Relaxed structures from a DFT study of one Cr atom on free-standing monolayer 1H-TaS2 with one Ta vacancy

They can include metastable forms and reference structures, such as a clean host or a free molecule. Learned potentials proposed many of the starting structures, and made any amorphous part.

A slab (CrS32Ta15, net moment 3 μB), relaxed in rev-vdW-DF2:
48
Lattice="13.3021 0 0 -6.6511 11.52 0 0 0 17" pbc="T T F"
S 6.647 1.91 6.918
S -1.669 4.801 6.933
S 1.661 4.801 6.93
S 4.977 4.806 6.92
S 8.32 4.809 6.918
S -3.329 7.682 6.929
S 3.324 7.681 6.93
S -1.666 10.562 6.929
S 1.659 10.565 6.933
S 0 1.847 6.984
S 3.318 1.917 6.953
S 9.975 1.921 6.957
S -0.002 7.681 6.959
S 6.65 7.687 6.952
S -5.055 10.598 6.987
S 5.051 10.597 6.984
Ta 6.644 0.012 8.5
Cr 13.298 0.002 8.5
Ta -1.649 2.875 8.5
Ta 1.655 2.879 8.5
Ta 5.034 2.908 8.5
Ta 8.257 2.913 8.5
Ta 0.001 5.726 8.5
Ta 6.65 5.707 8.5
Ta 3.337 5.753 8.5
Ta 9.962 5.76 8.5
Ta -4.985 8.648 8.5
Ta 4.985 8.647 8.5
Ta -1.691 8.656 8.5
Ta 1.693 8.656 8.5
Ta -3.332 11.513 8.5
Ta 3.337 11.51 8.5
S 0 1.847 10.016
S 3.318 1.917 10.048
S 9.975 1.921 10.043
S -0.002 7.681 10.041
S 6.65 7.687 10.048
S -5.055 10.598 10.013
S 5.051 10.597 10.016
S 6.647 1.91 10.082
S -1.669 4.801 10.067
S 1.661 4.801 10.07
S 4.977 4.806 10.08
S 8.32 4.809 10.082
S -3.329 7.682 10.071
S 3.324 7.681 10.07
S -1.667 10.562 10.071
S 1.659 10.565 10.067

A slab (S32Ta15, net moment 1.1 μB), relaxed in rev-vdW-DF2:
47
Lattice="13.3021 0 0 -6.6511 11.52 0 0 0 17" pbc="T T F"
S -0.004 2.044 6.848
S -4.894 10.521 6.839
S 4.891 10.524 6.849
S 6.638 1.931 6.937
S -1.689 4.825 6.944
S 1.684 4.822 6.935
S 4.982 4.818 6.924
S 8.311 4.828 6.937
S -3.335 7.681 6.938
S 3.33 7.673 6.935
S -1.655 10.59 6.938
S 1.641 10.592 6.944
S 3.292 1.917 6.97
S 9.986 1.929 6.982
S 0 7.695 6.996
S 6.649 7.733 6.97
Ta 6.643 0.005 8.5
Ta -1.533 2.863 8.501
Ta 1.554 2.876 8.5
Ta 4.971 2.913 8.5
Ta 8.289 2.91 8.5
Ta 0.008 5.696 8.501
Ta -3.321 5.787 8.5
Ta 3.327 5.774 8.5
Ta 6.627 5.781 8.5
Ta -1.723 8.69 8.501
Ta 1.735 8.688 8.501
Ta -4.954 8.78 8.5
Ta 4.95 8.758 8.5
Ta -3.417 11.442 8.5
Ta 3.418 11.438 8.5
S 3.292 1.917 10.031
S 9.986 1.93 10.019
S 0 7.695 10.005
S 6.649 7.733 10.031
S 6.638 1.931 10.064
S -1.689 4.825 10.057
S 1.684 4.822 10.066
S 4.983 4.818 10.077
S 8.311 4.828 10.064
S -3.335 7.681 10.063
S 3.33 7.673 10.066
S -1.655 10.59 10.062
S 1.64 10.593 10.057
S -0.004 2.045 10.152
S -4.894 10.521 10.161
S 4.891 10.524 10.152
